Relaxed surfaces of BiInO3 (Pna21)

Miller indices refer to the conventional cell with roughly a = 6.1 Å, b = 5.7 Å, c = 8.4 Å. A slab's termination, or an adsorbate's site, needn't be the most stable one. Unless it was free, the lattice is the bulk crystal's, which may come from another functional.

A (001) slab (8 Bi, 8 In and 24 O atoms), relaxed in r2SCAN with the first 20 atoms held:
40
Lattice="5.6239 0 0 0 5.9652 0 0 0 29.336" pbc="T T F"
O 3.729 1.986 11.448
O 4.707 4.968 11.448
In 0.013 2.969 11.487
In 2.799 5.951 11.487
O 1.108 1.22 12.145
O 1.704 4.203 12.145
Bi 2.839 2.613 13.349
Bi 5.596 5.595 13.349
O 3.436 0.272 13.67
O 5 3.255 13.67
In 2.825 0.014 15.705
O 0.917 0.997 15.666
In 5.611 2.997 15.705
O 1.895 3.98 15.666
O 3.92 1.763 16.363
O 4.516 4.745 16.363
Bi 0.028 0.37 17.567
Bi 2.784 3.352 17.567
O 0.624 2.71 17.888
O 2.188 5.693 17.888
O 0.915 1 7.23
O 1.897 3.983 7.23
In 2.758 0.005 7.358
In 0.054 2.988 7.358
O 3.94 1.729 7.845
O 4.496 4.711 7.845
Bi 0.007 0.337 9.139
Bi 2.805 3.319 9.139
O 0.643 2.673 9.452
O 2.169 5.655 9.452
O 3.651 2.077 19.761
O 4.785 5.059 19.761
In 2.802 0.004 19.926
In 0.01 2.987 19.926
O 1.068 1.206 20.54
O 1.744 4.189 20.54
Bi 2.902 2.596 21.753
Bi 5.534 5.579 21.753
O 3.546 0.415 21.933
O 4.889 3.398 21.933

A (310) slab (24 Bi, 24 In and 72 O atoms), relaxed in r2SCAN:
120
Lattice="8.4355 0 0 0 17.8953 0 0 0 26.9769" pbc="T T F"
O 6.549 17.794 7.328
Bi 8.195 16.607 7.397
Bi 4.052 7.146 8.319
O 4.46 9.295 8.422
O 6.544 11.86 8.375
O 2.748 11.973 8.368
O 4.291 1.812 8.635
O 0.637 0.186 8.688
O 7.549 15.111 8.672
In 6.394 9.9 8.928
In 2.433 10.018 8.947
In 6.111 0.901 9.016
O 2.89 5.177 9.002
O 2.215 7.884 9.046
In 2.506 0.899 9.122
O 6.392 4.933 9.09
Bi 8.338 12.656 9.108
Bi 8.197 3.934 9.246
O 0.34 10.45 9.349
O 7.213 8.076 9.532
Bi 4.154 12.54 9.84
Bi 4.085 3.715 10.015
O 4.5 14.704 10.006
O 7.139 2.321 10.279
O 3.114 17.253 10.292
O 2.175 2.569 10.353
O 4.481 6.977 10.417
In 6.496 15.249 10.503
O 6.584 17.396 10.489
O 0.234 5.476 10.645
In 6.537 6.383 10.625
In 2.204 6.32 10.678
In 2.6 15.303 10.83
O 2.316 13.219 10.942
O 3.015 10.381 10.978
O 7.303 13.251 10.963
O 6.479 10.172 11.08
Bi 8.391 9.122 11.179
O 0.528 15.869 11.191
Bi 0.108 0.071 11.291
O 2.986 4.696 11.947
Bi 4.168 8.849 12.037
O 4.538 2.128 12.1
O 6.446 4.767 12.224
Bi 4.292 17.805 12.197
O 2.32 7.701 12.274
O 7.207 7.392 12.434
In 6.603 11.751 12.427
In 6.557 2.659 12.457
O 0.37 11.056 12.528
In 2.411 11.725 12.546
In 2.329 2.653 12.554
O 4.572 12.38 12.578
O 6.614 15.413 12.724
O 2.324 0.52 12.917
O 0.263 3.104 12.914
O 3.096 15.641 12.854
Bi 0.131 14.451 13.005
O 7.304 0.63 13.136
Bi 8.316 5.405 13.141
Bi 4.098 5.199 13.836
O 3.086 9.974 13.841
Bi 4.349 14.049 13.972
O 4.481 7.501 14.063
O 6.542 10.084 14.06
O 7.314 12.858 14.123
O 2.396 13.087 14.252
In 6.546 7.951 14.423
O 0.354 16.12 14.399
In 6.629 16.775 14.431
O 4.588 17.444 14.449
O 2.989 3.212 14.543
In 2.339 7.946 14.519
In 2.385 16.749 14.55
O 6.538 2.904 14.703
O 2.228 5.837 14.753
Bi 0.074 10.695 14.78
Bi 8.386 1.755 14.939
O 0.32 8.477 14.876
O 7.204 5.909 15.03
Bi 4.325 10.534 15.686
Bi 4.173 1.482 15.798
O 4.746 12.631 15.786
O 2.262 0.433 15.897
O 7.233 0.224 15.999
O 3.085 15.249 16.014
O 6.534 15.281 16.035
In 6.818 13.197 16.147
In 6.422 4.285 16.299
O 4.452 5.129 16.332
In 2.32 4.221 16.352
O 2.367 11.104 16.488
In 2.278 13.251 16.474
O 0.263 3.628 16.56
O 6.392 8.036 16.624
O 2.921 8.284 16.698
O 7.332 11.247 16.685
Bi 8.303 6.89 16.962
O 0.283 13.795 16.971
Bi 8.372 15.959 17.137
O 2.996 2.529 17.445
O 4.558 0.154 17.628
Bi 3.979 6.67 17.731
O 6.432 2.72 17.931
O 2.174 5.672 17.887
In 6.724 9.705 17.855
Bi 4.12 15.844 17.868
In 6.651 0.587 18.03
In 2.176 0.704 18.048
O 7.108 5.428 17.975
In 1.894 9.703 17.961
O 0.073 8.792 18.342
O 4.854 10.419 18.289
O 3.331 13.389 18.305
O 0.242 1.309 18.555
O 6.966 16.526 18.609
O 2.326 16.64 18.602
Bi 8.27 3.458 18.658
O 2.331 10.706 19.649
Bi 3.977 11.893 19.58

A (110) slab (12 Bi, 12 In and 36 O atoms), relaxed in r2SCAN:
60
Lattice="8.1983 0 0 0 8.4355 0 0 0 27.2033" pbc="T T F"
Bi 7.477 8.071 7.112
O 6.509 6.341 7.537
O 1.135 7.481 7.609
Bi 4.081 4.609 8.007
O 4.018 2.431 8.772
O 2.15 4.463 8.89
O 3.947 6.547 9.028
O 6.672 0.33 9.085
In 1.821 6.591 9.348
In 6.014 2.297 9.584
In 2.03 2.434 9.571
O 5.573 4.416 9.631
In 6.093 6.53 9.563
O 8.104 2.667 10.028
O 1.766 0.398 10.188
O 8.131 6.576 10.342
Bi 8.015 0.138 11.207
Bi 3.778 8.378 11.348
O 5.426 2.3 11.63
O 2.457 3.048 11.592
O 2.659 6.554 11.552
O 5.717 7.202 11.574
Bi 0.23 4.116 11.754
Bi 4.39 4.227 11.856
O 6.511 4.545 12.925
O 0.098 2.283 12.966
O 2.91 0.355 13.317
O 0.141 7.438 13.288
In 6.294 6.591 13.533
In 2.22 2.358 13.624
In 2.121 6.575 13.579
In 6.245 2.373 13.67
O 4.2 3.22 13.915
O 1.43 4.573 13.886
O 4.243 6.501 14.237
O 6.028 0.327 14.278
Bi 8.149 0.009 15.347
Bi 4.11 8.333 15.449
O 6.822 2.984 15.629
O 7.112 6.518 15.573
O 1.884 7.266 15.611
O 1.681 2.336 15.651
Bi 0.562 4.16 15.856
Bi 4.523 4.356 15.996
O 4.408 2.358 16.862
O 2.574 4.616 17.015
O 4.435 6.885 17.175
O 6.966 0.199 17.572
In 6.446 2.312 17.641
In 6.525 6.514 17.619
In 2.31 6.652 17.633
In 2.519 2.374 17.855
O 5.867 4.548 18.119
O 0.393 2.329 18.175
O 2.19 0.245 18.313
O 0.323 6.649 18.432
Bi 0.26 0.392 19.196
O 3.205 3.263 19.594
O 6.029 2.123 19.667
Bi 5.062 3.853 20.092
